Relaxed surfaces of MnTiO3 (R3c)

Miller indices refer to the conventional cell with roughly a = 5.2 Å, c = 13.7 Å. A slab's termination, or an adsorbate's site, needn't be the most stable one. Unless it was free, the lattice is the bulk crystal's, which may come from another functional.

A (10-14) slab (16 Mn, 48 O and 16 Ti atoms), relaxed in r2SCAN+U with the first 32 atoms held:
80
Lattice="9.179 0 0 3.2806 8.5727 0 0 0 25.6455" pbc="T T F"
Mn 0.343 0.236 11.251
Mn 3.458 2.379 11.251
Mn 6.573 4.522 11.251
Mn 9.687 6.665 11.251
Ti 6.296 1.174 11.558
Ti 9.411 3.317 11.558
Ti 3.347 5.461 11.558
Ti 6.462 7.604 11.558
O 4.288 0.514 11.802
O 8.077 1.678 11.802
O 10.518 4.8 11.802
O 5.128 5.965 11.802
O 3.662 3.779 12.823
O 7.953 4.213 12.823
O 9.892 8.065 12.823
O 5.004 8.499 12.823
O 5.848 2.044 13.447
O 10.063 2.589 13.447
O 2.899 6.33 13.447
O 7.114 6.875 13.447
Mn 4.767 0.122 13.987
Mn 7.881 2.265 13.987
Mn 1.817 4.408 13.987
Mn 4.932 6.551 13.987
Ti 1.541 1.06 14.294
Ti 4.656 3.203 14.294
Ti 7.771 5.347 14.294
Ti 10.886 7.49 14.294
O 8.712 0.4 14.539
O 3.322 1.564 14.539
O 5.763 4.686 14.539
O 9.551 5.851 14.539
O 4.043 3.973 7.445
O 8.262 4.456 7.403
O 6.181 2.052 8.055
O 1.269 2.822 8.063
O 3.409 6.668 8.077
O 7.373 7.187 8.055
Mn 2.302 4.654 8.199
Mn 8.184 2.595 8.255
Mn 5.068 0.337 8.534
Mn 5.402 6.681 8.486
Ti 5.027 3.347 8.707
Ti 8.097 5.569 8.681
O 9.039 0.681 8.92
O 10.022 6.194 8.863
Ti 1.766 1.464 9.023
Ti 11.392 7.564 9
O 3.613 1.717 9.076
O 6.165 4.885 9.125
O 6.482 0.025 10.093
O 8.506 3.879 10.109
O 3.475 4.363 10.132
O 5.419 8.133 10.073
O 1.455 2.108 10.778
O 5.612 2.695 10.802
O 7.679 6.456 10.809
O 11.869 7.052 10.759
O 3.103 4.018 15.547
O 5.324 7.971 15.471
O 9.399 8.404 15.546
O 8.099 3.715 15.559
O 1.207 1.955 16.234
O 5.324 2.557 16.28
O 11.527 6.746 16.285
Mn 3.259 2.129 16.602
Mn 5.923 4.442 16.769
O 7.143 6.116 16.773
Ti 9.081 2.986 16.88
Mn 9.236 6.45 16.929
Ti 2.698 5.09 16.977
Ti 6.003 0.821 17.065
Ti 6.069 7.697 17.093
O 4.087 0.463 17.43
O 7.827 1.754 17.501
O 10.084 4.501 17.531
Mn 12.027 8.357 17.596
O 4.199 4.891 17.831
O 9.928 8.05 18.096
O 4.698 7.907 18.162

A (11-20) slab (8 Mn, 24 O and 8 Ti atoms), relaxed in r2SCAN+U:
40
Lattice="5.4875 0 0 0.5544 7.5416 0 0 0 24.5793" pbc="T T F"
O 1.612 1.679 7.584
O 3.73 5.78 7.581
O 4.978 3.455 7.879
Mn 2.739 0.084 8.324
Mn 2.81 3.499 8.26
Ti 5.543 1.722 8.472
Ti 5.184 5.314 8.478
O 5.631 7.334 8.661
O 3.518 1.864 9.419
O 1.59 4.794 9.37
O 0.742 1.95 10.14
O 4.366 4.961 10.08
O 2.718 7.213 10.353
Ti 2.685 5.448 10.922
Mn 6.036 7.525 10.905
Ti 2.643 1.636 11.035
Mn 0.316 3.767 11.046
O 2.509 3.43 11.569
O 0.97 5.715 11.921
O 4.068 1.017 12.036
O 1.324 1.03 12.586
O 3.716 5.712 12.627
O 5.247 3.42 13.008
Mn 3.075 3.752 13.532
Ti 5.385 1.647 13.616
Ti 5.431 5.466 13.595
Mn 3.294 7.507 13.681
O 5.486 7.204 14.225
O 3.493 1.934 14.47
O 1.595 4.896 14.487
O 4.318 4.835 15.164
O 0.718 1.912 15.256
O 2.782 7.276 15.84
Ti 2.492 5.323 16.043
Ti 2.784 1.701 16.142
Mn 5.684 3.701 16.257
Mn 6.02 7.531 16.282
O 2.38 3.465 16.694
O 0.97 5.643 16.972
O 4.223 1.37 17.079

A (10-14) slab (8 Mn, 24 O and 8 Ti atoms), relaxed in r2SCAN+U with the first 20 atoms held:
40
Lattice="5.2029 0 0 0 7.5619 0 0 0 24.6251" pbc="T T F"
O 1.564 1.579 10.086
O 3.639 5.36 10.086
O 4.233 2.397 10.711
O 0.97 6.178 10.711
Mn 0 0.416 11.251
Mn 0 4.197 11.251
Ti 2.601 2.072 11.558
Ti 2.601 5.853 11.558
O 3.195 0.043 11.802
O 2.008 3.824 11.802
O 1.037 1.378 12.823
O 4.165 5.159 12.823
O 3.572 2.196 13.447
O 1.631 5.977 13.447
Mn 2.601 0.215 13.987
Mn 2.601 3.996 13.987
Ti 0 1.87 14.294
Ti 0 5.651 14.294
O 0.594 3.623 14.539
O 4.609 7.404 14.539
O 1.091 1.608 7.532
O 4.111 5.389 7.532
O 3.485 2.705 8.135
O 1.717 6.486 8.135
Mn 2.597 0.871 8.31
Mn 2.605 4.652 8.31
Ti 0.015 2.31 8.767
Ti 5.187 6.091 8.767
O 4.372 0.299 8.962
O 0.831 4.08 8.962
O 1.49 1.111 15.563
O 3.713 4.892 15.563
O 4.405 2.009 16.369
O 0.798 5.79 16.369
Mn 5.084 0.018 16.635
Mn 0.119 3.799 16.635
Ti 2.604 1.746 16.935
Ti 2.599 5.527 16.935
O 2.049 3.515 17.368
O 3.154 7.296 17.368

A (01-15) slab (10 Mn, 30 O and 10 Ti atoms), relaxed in r2SCAN+U with the first 18 atoms held:
50
Lattice="5.2029 0 0 2.6015 8.8026 0 0 0 26.2155" pbc="T T F"
Mn 2.601 6.085 11.185
Ti 2.601 2.721 11.442
O 3.639 4.271 11.515
O 7.21 8.184 11.813
O 6.173 3.394 12.051
Mn 5.203 8.564 12.36
Ti 5.203 5.2 12.618
O 4.165 6.751 12.69
O 3.195 1.861 12.989
O 6.834 5.873 13.227
Mn 5.203 2.241 13.536
Ti 2.601 7.68 13.793
O 1.037 0.427 13.865
O 4.609 4.34 14.164
O 6.173 8.352 14.402
Mn 2.601 4.72 14.711
Ti 2.601 1.356 14.968
O 1.564 2.907 15.041
O 2.682 2.765 7.096
O 6.724 5.794 7.813
Mn 2.427 7.579 7.839
Ti 2.579 4.196 8.053
O 0.553 0.528 8.387
Mn 2.493 1.245 8.5
O 4.29 4.779 8.51
O 5.953 8.129 8.899
Ti 5.188 6.425 9.112
O 1.942 3.327 9.567
O 3.502 7.116 9.657
Mn 5.148 3.557 10.011
Ti 5.257 0.32 10.212
O 4.091 1.796 10.277
O 5.808 5.739 10.664
O 1.594 0.955 10.938
O 3.19 6.794 15.326
O 4.204 1.994 15.606
Mn 5.183 7.017 15.625
Ti 5.197 3.829 16.215
O 6.228 5.394 16.307
O 1.973 0.378 16.49
O 3.554 4.477 16.806
Mn 5.231 0.922 17.045
Ti 2.641 6.1 17.545
O 6.873 7.958 17.542
O 5.743 2.824 17.623
O 4.135 7.104 18.178
Ti 5.255 8.548 18.151
Mn 2.364 3.224 18.497
O 2.145 5.187 18.902
O 2.747 1.312 18.97

A (11-26) slab (12 Mn, 36 O and 12 Ti atoms), relaxed in r2SCAN+U with the first 20 atoms held:
60
Lattice="7.5619 0 0 -3.5798 8.2702 0 0 0 24.2429" pbc="T T F"
O 5.36 0.726 10.793
Mn 0.617 5.177 10.898
Mn 4.398 5.177 10.898
O 4.025 3.1 11.042
O 2.598 6.271 11.086
O 0.244 1.979 11.435
Ti 2.273 2.62 11.469
Ti 6.054 2.62 11.469
O -2 7.038 11.479
O -1.183 4.44 11.728
O 1.78 4.086 12.514
Mn 0.617 0.267 12.62
Mn 4.398 0.267 12.62
O 2.598 1.361 12.808
O 0.446 6.46 12.763
O 5.561 2.128 13.201
O 4.227 5.339 13.156
Ti -1.307 5.981 13.19
Ti 2.474 5.981 13.19
O 2.799 7.8 13.45
O -0.643 4.941 7.114
O 1.295 2.781 7.309
Mn 0.347 6.726 7.444
Mn 4.17 6.852 7.58
O 2.387 5.853 7.653
O 4.066 3.389 7.767
O -1.54 7.642 7.753
Ti 2.291 3.993 8.024
O 5.067 0.094 8.129
Ti -1.792 4.175 8.164
Mn 0.533 1.82 8.94
Mn 4.227 1.709 9.023
O -2.408 5.615 9.106
O 3.969 8.057 9.295
O -1.245 2.878 9.38
Ti -1.502 7.558 9.631
O 0.211 6.764 9.703
Ti 2.179 7.621 9.689
O 1.696 3.747 9.792
O 2.41 1.112 9.957
Mn 0.43 3.248 13.741
Mn 4.61 3.532 14.299
O -1.77 7.34 14.333
O 0.419 1.417 14.541
O -0.905 4.609 14.535
O 4.236 0.431 14.912
Ti 2.341 0.935 15.021
O 1.883 5.573 14.996
Ti 6.171 0.933 15.112
O 2.794 2.892 15.121
O 5.844 2.588 15.989
Mn 0.783 7.073 16.145
Ti 2.499 4.316 16.178
O 2.84 7.91 16.323
Ti -0.892 4.299 16.417
Mn -2.759 6.977 16.393
O 1.988 0.441 16.615
O 4.171 4.914 16.569
O -0.871 6.049 16.86
O 0.813 3.946 16.953
